Relaxed crystal structures

ScZrPt2 (Amm2), relaxed in r2SCAN:
{"group": "Amm2", "cell": {"a": 4.33, "b": 3.419, "c": 10.18}, "sites": [["Zr", "2a", 0, 0, 0.14], ["Pt", "2a", 0, 0, 0.4072], ["Sc", "2b", 0.5, 0, 0.8572], ["Pt", "2b", 0.5, 0, 0.5899]]}
